Relaxed structures: P-3m1 HfS2(0001) on P-4m2 HgCdTe2(100) [zincblende (110)]

8 cells of HfS2(0001) on 3 of HgCdTe2(100), with [1-100] along [001]; the film is strained by +4.3% and −4.8% in the plane and +0.7% along its normal. The learned potential PET-MAD placed the film on the substrate, for up to three pairs of terminations. DFT then relaxed up to 6 Å on each side of the interface, with the rest of the substrate held and the rest of the film rigid, and the same atoms of each slab alone.

The strained slab of P-3m1 HfS2(0001) alone (32 Hf and 64 S atoms), relaxed in r2SCAN+rVV10:
96
Lattice="0 6.5552 0 -13.8267 0 0 0 0 33.6" pbc="T T F"
S -13.193 0.045 6.503
S -9.736 0.045 6.503
S -6.279 0.045 6.503
S -2.823 0.045 6.503
S -11.464 3.323 6.503
S -8.008 3.323 6.503
S -4.551 3.323 6.503
S -1.094 3.323 6.503
Hf -13.193 2.19 7.947
Hf -9.736 2.19 7.947
Hf -6.28 2.19 7.947
Hf -2.823 2.19 7.947
Hf -11.464 5.468 7.947
Hf -8.008 5.468 7.947
Hf -4.551 5.468 7.947
Hf -1.095 5.468 7.947
S -11.464 1.063 9.392
S -8.008 1.063 9.392
S -4.551 1.063 9.392
S -1.094 1.063 9.392
S -13.193 4.341 9.392
S -9.736 4.341 9.392
S -6.279 4.341 9.392
S -2.823 4.341 9.392
S -11.465 3.19 12.391
S -8.008 3.19 12.391
S -4.551 3.19 12.391
S -1.095 3.19 12.391
S -13.193 6.467 12.391
S -9.736 6.467 12.391
S -6.28 6.467 12.391
S -2.823 6.467 12.391
Hf -13.193 2.059 13.832
Hf -9.736 2.059 13.832
Hf -6.28 2.059 13.832
Hf -2.823 2.059 13.832
Hf -11.465 5.336 13.832
Hf -8.008 5.336 13.832
Hf -4.551 5.336 13.832
Hf -1.095 5.336 13.832
S -11.465 0.93 15.273
S -8.008 0.93 15.273
S -4.551 0.93 15.273
S -1.095 0.93 15.273
S -13.193 4.208 15.273
S -9.736 4.208 15.273
S -6.28 4.208 15.273
S -2.823 4.208 15.273
S -11.465 3.19 18.317
S -8.008 3.19 18.317
S -4.551 3.19 18.317
S -1.095 3.19 18.317
S -13.193 6.467 18.317
S -9.736 6.467 18.317
S -6.28 6.467 18.317
S -2.823 6.467 18.317
Hf -13.193 2.059 19.757
Hf -9.736 2.059 19.757
Hf -6.28 2.059 19.757
Hf -2.823 2.059 19.757
Hf -11.465 5.336 19.757
Hf -8.008 5.336 19.757
Hf -4.551 5.336 19.757
Hf -1.095 5.336 19.757
S -11.465 0.93 21.198
S -8.008 0.93 21.198
S -4.551 0.93 21.198
S -1.095 0.93 21.198
S -13.193 4.208 21.198
S -9.736 4.208 21.198
S -6.28 4.208 21.198
S -2.823 4.208 21.198
S -11.468 3.083 24.218
S -8.011 3.083 24.218
S -4.554 3.083 24.218
S -1.097 3.083 24.218
S -13.196 6.361 24.218
S -9.739 6.361 24.218
S -6.283 6.361 24.218
S -2.826 6.361 24.218
Hf -13.197 1.955 25.657
Hf -9.74 1.955 25.657
Hf -6.284 1.955 25.657
Hf -2.827 1.955 25.657
Hf -11.469 5.233 25.657
Hf -8.012 5.233 25.657
Hf -4.555 5.233 25.657
Hf -1.099 5.233 25.657
S -11.465 0.815 27.096
S -8.008 0.815 27.096
S -4.551 0.815 27.096
S -1.095 0.815 27.096
S -13.193 4.092 27.096
S -9.736 4.092 27.096
S -6.28 4.092 27.096
S -2.823 4.092 27.096

The interface (15 Cd, 32 Hf, 15 Hg, 64 S and 30 Te atoms), relaxed in r2SCAN+rVV10:
156
Lattice="0 6.5552 0 -13.8267 0 0 0 0 60.48" pbc="T T F"
Te -13.823 1.51 7.79
Te -9.214 1.51 7.79
Te -4.606 1.51 7.79
Cd -11.519 2.846 8.61
Cd -6.91 2.846 8.61
Cd -2.301 2.846 8.61
Hg -13.824 0.12 10.213
Hg -9.215 0.12 10.213
Hg -4.606 0.12 10.213
Te -11.521 4.975 10.381
Te -6.913 4.975 10.381
Te -2.304 4.975 10.381
Te -9.218 1.646 12.635
Te -4.609 1.646 12.635
Te 0 1.646 12.635
Cd -11.522 3.278 12.635
Cd -6.913 3.278 12.635
Cd -2.304 3.278 12.635
Hg -9.218 0 14.94
Hg -4.609 0 14.94
Hg 0 0 14.94
Te -11.522 4.909 14.94
Te -6.913 4.909 14.94
Te -2.304 4.909 14.94
Te -9.218 1.646 17.244
Te -4.609 1.646 17.244
Te 0 1.646 17.244
Cd -11.522 3.278 17.244
Cd -6.913 3.278 17.244
Cd -2.304 3.278 17.244
Hg -9.218 0 19.549
Hg -4.609 0 19.549
Hg 0 0 19.549
Te -11.522 4.909 19.549
Te -6.913 4.909 19.549
Te -2.304 4.909 19.549
Te -9.218 1.646 21.853
Te -4.609 1.646 21.853
Te 0 1.646 21.853
Cd -11.522 3.278 21.853
Cd -6.913 3.278 21.853
Cd -2.304 3.278 21.853
Hg -9.218 0 24.158
Hg -4.609 0 24.158
Hg 0 0 24.158
Te -11.522 4.909 24.158
Te -6.913 4.909 24.158
Te -2.304 4.909 24.158
Te -9.218 1.686 26.437
Te -4.609 1.717 26.408
Te 0.001 1.711 26.415
Cd -11.51 3.347 26.534
Cd -6.928 3.348 26.533
Cd -2.301 3.355 26.537
Hg -9.209 6.094 28.209
Hg -4.583 6.127 28.153
Hg -0.028 6.121 28.166
Te -11.545 4.807 28.921
Te -6.88 4.801 28.925
Te -2.31 4.781 28.947
S -12.809 0.131 32.104
S -9.36 0.126 32.108
S -5.908 0.133 32.101
S -2.444 0.138 32.097
S -11.079 3.396 32.141
S -7.641 3.398 32.132
S -4.181 3.411 32.089
S -0.706 3.409 32.097
Hf -5.903 2.28 33.55
Hf -2.445 2.288 33.53
Hf -4.174 5.565 33.542
Hf -0.717 5.563 33.548
Hf -12.814 2.277 33.558
Hf -9.359 2.27 33.577
Hf -11.088 5.552 33.57
Hf -7.63 5.554 33.564
S -11.093 1.134 35.011
S -7.622 1.137 35.007
S -0.726 1.149 34.99
S -4.168 1.152 34.985
S -12.825 4.428 34.997
S -9.356 4.429 35.008
S -5.892 4.428 34.991
S -2.447 4.428 34.979
S -12.815 0 37.993
S -9.358 0 37.993
S -5.902 0 37.993
S -2.445 0 37.993
S -11.087 3.277 37.993
S -7.63 3.277 37.993
S -4.173 3.277 37.993
S -0.717 3.277 37.993
Hf -12.815 2.146 39.434
Hf -9.358 2.146 39.434
Hf -5.902 2.146 39.434
Hf -2.445 2.146 39.434
Hf -11.087 5.424 39.434
Hf -7.63 5.424 39.434
Hf -4.173 5.424 39.434
Hf -0.717 5.424 39.434
S -11.087 1.018 40.875
S -7.63 1.018 40.875
S -4.174 1.018 40.875
S -0.717 1.018 40.875
S -12.815 4.295 40.875
S -9.359 4.295 40.875
S -5.902 4.295 40.875
S -2.445 4.295 40.875
S -12.815 0 43.918
S -9.358 0 43.918
S -5.902 0 43.918
S -2.445 0 43.918
S -11.087 3.277 43.918
S -7.63 3.277 43.918
S -4.173 3.277 43.918
S -0.717 3.277 43.918
Hf -12.815 2.146 45.359
Hf -9.358 2.146 45.359
Hf -5.902 2.146 45.359
Hf -2.445 2.146 45.359
Hf -11.087 5.424 45.359
Hf -7.63 5.424 45.359
Hf -4.173 5.424 45.359
Hf -0.717 5.424 45.359
S -11.087 1.018 46.8
S -7.63 1.018 46.8
S -4.174 1.018 46.8
S -0.717 1.018 46.8
S -12.815 4.295 46.8
S -9.359 4.295 46.8
S -5.902 4.295 46.8
S -2.445 4.295 46.8
S -11.09 3.171 49.82
S -7.633 3.171 49.82
S -4.176 3.171 49.82
S -0.72 3.171 49.82
S -12.818 6.448 49.82
S -9.361 6.448 49.82
S -5.905 6.448 49.82
S -2.448 6.448 49.82
Hf -12.819 2.043 51.259
Hf -9.362 2.043 51.259
Hf -5.906 2.043 51.259
Hf -2.449 2.043 51.259
Hf -11.091 5.32 51.259
Hf -7.634 5.32 51.259
Hf -4.177 5.32 51.259
Hf -0.721 5.32 51.259
S -11.087 0.902 52.697
S -7.63 0.902 52.697
S -4.173 0.902 52.697
S -0.717 0.902 52.697
S -12.815 4.18 52.697
S -9.358 4.18 52.697
S -5.902 4.18 52.697
S -2.445 4.18 52.697
